Relaxed structures from a DFT study of the gas-phase ligand exchange Ir(EtCp)(chd) + AlCl3 → Ir(chd)Cl + Al(EtCp)Cl2; chd: 1,3-cyclohexadiene

They can include metastable forms and fragments. Learned potentials proposed many of the starting structures.

A free molecule (13 C, 17 H and 1 Ir atoms, singlet), relaxed in ωB97X-D3(BJ):
31
pbc="F F F"
Ir 0.538 0.685 -0.197
C -0.995 -2.033 2.008
H -1.087 -3.097 2.276
H -1.732 -1.477 2.609
H -1.266 -1.914 0.949
C 0.424 -1.53 2.263
H 1.15 -2.161 1.724
H 0.666 -1.631 3.336
C 0.653 -0.096 1.863
C 1.93 0.488 1.565
H 2.879 -0.048 1.551
C 1.743 1.878 1.298
H 2.521 2.593 1.036
C 0.346 2.161 1.414
H -0.121 3.135 1.279
C -0.333 0.948 1.792
H -1.394 0.849 2.015
C 1.182 -0.206 -1.994
H 2.207 -0.556 -2.135
C 0.8 1.155 -2.236
H 1.517 1.909 -2.57
C -0.565 1.434 -1.843
H -0.836 2.496 -1.822
C -1.688 0.504 -2.285
H -1.93 0.682 -3.348
H -2.595 0.752 -1.711
C -1.275 -0.956 -2.042
H -1.986 -1.454 -1.363
H -1.281 -1.538 -2.981
C 0.114 -0.995 -1.417
H 0.416 -1.977 -1.032

A free molecule (6 C, 1 Cl, 8 H and 1 Ir atoms, singlet), relaxed in ωB97X-D3(BJ):
16
pbc="F F F"
Ir -1.23 -0.199 1.164
C 0.563 0.895 1.209
H 0.802 1.567 2.037
C 0.847 -0.496 1.271
H 1.315 -0.949 2.15
C 0.25 -1.249 0.191
H 0.234 -2.338 0.319
C 0.374 -0.766 -1.246
H -0.334 -1.334 -1.866
H 1.385 -0.998 -1.624
C 0.067 0.741 -1.313
H -0.798 0.931 -1.967
H 0.912 1.317 -1.728
C -0.262 1.258 0.079
H -0.703 2.261 0.113
Cl -3.422 -0.642 1.212

A free molecule (1 Al, 7 C, 2 Cl and 9 H atoms, singlet), relaxed in ωB97X-D3(BJ):
19
pbc="F F F"
Al 1.708 -0.092 0.242
C -1.911 -0.129 1.625
H -2.714 -0.683 2.132
H -1.053 -0.076 2.314
H -2.277 0.895 1.448
C -1.523 -0.821 0.32
H -2.4 -0.874 -0.348
H -1.223 -1.861 0.523
C -0.411 -0.144 -0.436
C 0.423 -0.754 -1.412
H 0.374 -1.8 -1.717
C 1.345 0.226 -1.904
H 2.128 0.057 -2.643
C 1.088 1.44 -1.227
H 1.664 2.359 -1.322
C 0.038 1.206 -0.288
H -0.375 1.944 0.399
Cl 3.602 0.771 0.64
Cl 1.516 -1.663 1.656

The reactants' complex (1 Al, 13 C, 3 Cl, 17 H and 1 Ir atoms, singlet), relaxed in ωB97X-D3(BJ):
35
pbc="F F F"
Ir -0.714 -0.13 -0.373
C 2.648 1.486 0.308
H 3.737 1.523 0.157
H 2.162 1.523 -0.679
H 2.365 2.389 0.868
C 2.256 0.221 1.067
H 2.728 0.225 2.064
H 2.628 -0.675 0.545
C 0.774 0.054 1.26
C -0.202 1.117 1.489
H -0.047 2.177 1.271
C -1.505 0.487 1.638
H -2.442 1.008 1.815
C -1.308 -0.919 1.605
H -2.084 -1.668 1.755
C 0.084 -1.19 1.393
H 0.55 -2.173 1.386
C -0.529 0.742 -2.288
H -0.231 1.787 -2.405
C -1.892 0.367 -2.047
H -2.698 1.102 -1.991
C -2.036 -1.038 -1.741
H -3.013 -1.333 -1.34
C -1.356 -2.089 -2.606
H -1.915 -2.207 -3.551
H -1.41 -3.059 -2.088
C 0.104 -1.685 -2.857
H 0.794 -2.444 -2.459
H 0.32 -1.601 -3.937
C 0.396 -0.357 -2.175
H 1.456 -0.081 -2.145
Al 0.04 1.501 3.66
Cl -1.609 2.76 4.056
Cl 0.068 -0.354 4.649
Cl 1.882 2.533 3.695

An intermediate (1 Al, 13 C, 3 Cl, 17 H and 1 Ir atoms, singlet), relaxed in ωB97X-D3(BJ):
35
pbc="F F F"
Ir -0.641 0.079 -0.482
C 3.254 0.581 0.603
H 4.353 0.572 0.539
H 2.866 -0.153 -0.122
H 2.895 1.573 0.291
C 2.78 0.252 2.024
H 3.194 0.985 2.735
H 3.182 -0.733 2.323
C 1.282 0.234 2.156
C 0.489 1.081 2.867
H 0.85 1.922 3.465
C -0.945 0.799 2.62
H -1.623 0.77 3.484
C -0.918 -0.422 1.756
H -1.752 -1.124 1.7
C 0.418 -0.726 1.462
H 0.778 -1.693 1.106
C 0.363 -1.461 -1.487
H 1.246 -1.965 -1.086
C 0.479 -0.259 -2.25
H 1.447 0.227 -2.398
C -0.78 0.347 -2.581
H -0.736 1.372 -2.965
C -1.932 -0.503 -3.103
H -1.785 -0.702 -4.178
H -2.857 0.086 -3.017
C -2.05 -1.812 -2.298
H -3.048 -1.896 -1.844
H -1.924 -2.697 -2.945
C -1.009 -1.835 -1.187
H -1.128 -2.646 -0.457
Al -1.566 2.179 1.339
Cl -2.368 3.987 2.061
Cl 0.081 2.468 -0.072
Cl -2.893 1.113 -0.06
